Mg3Y3PtSi2 (P-62m)

The starting structure is a guess, made by putting other elements into another crystal's structure, and relaxing or resizing it with learned potentials.

Method
r2SCAN: meta-GGA DFT (our DFT code), gave the structure
PBEsol: plane-wave DFT (our DFT code), relaxed for itself

Computing times, on virtual CPUs of a shared AMD EPYC server
Method | k-points | One run
r2SCAN (our DFT code) | 6×6×8 | 52 s on 1 CPU
PBEsol (our DFT code) | 6×6×8 | 33 s on 1 CPU
SCAN (GPAW) | 6×6×8 | not given
HSE06 (our DFT code) | 6×6×8 | 64 s on 8 CPUs
HSE12s (our DFT code) | 6×6×8 | 63 s on 8 CPUs
One run is the wall time to compute the 9-atom cell from scratch, at fixed geometry with those k-points, plus any analysis of its bands, orbitals and charges, which differs between methods.

The resistivity is only the part that phonons cause in a perfect, ordered crystal, by the Boltzmann equation with harmonic phonons and no thermal expansion. In tests, half of 74 compounds measured 1.1 to 2 times r2SCAN's value, or 1.2 to 2.1 times PBEsol's, in part from their defects. A quarter measured more, carbides often several times as much, and a few about a third less than was computed. Spin-orbit coupling is left out, and can matter with Pt: in tests with Ta, W, Re, Ir and Pt, leaving it out put the resistivity 4 to 36% low. The mean over directions is the inverse of the mean conductivity, and is near a polycrystal's value.

Structure
The crystal is hexagonal, P-62m (No. 189), with a = 7.233 Å, c = 4.246 Å. Its sites are Mg 3g (0, 0.2403, 1/2); Si 2d (1/3, 2/3, 1/2); Y 3f (0, 0.5852, 0); Pt 1a (0, 0, 0).

Properties
Property | r2SCAN | PBEsol
Formation energy (eV/atom) | −0.847 | −0.788
Volume per atom (Å³) | 21.38 | 20.82
Resistivity from phonons at 300 K (mean over directions), in μΩ cm | 45.3 | 44.8
Bulk modulus (GPa) | n/a | 82

It has no band gap in r2SCAN. It has none in HSE06 or HSE12s either. GAM in the program VASP disagrees on the formation energy, giving −0.466 eV/atom.

Stability
At 0 K, r2SCAN finds no imaginary vibration in a supercell of 108 atoms.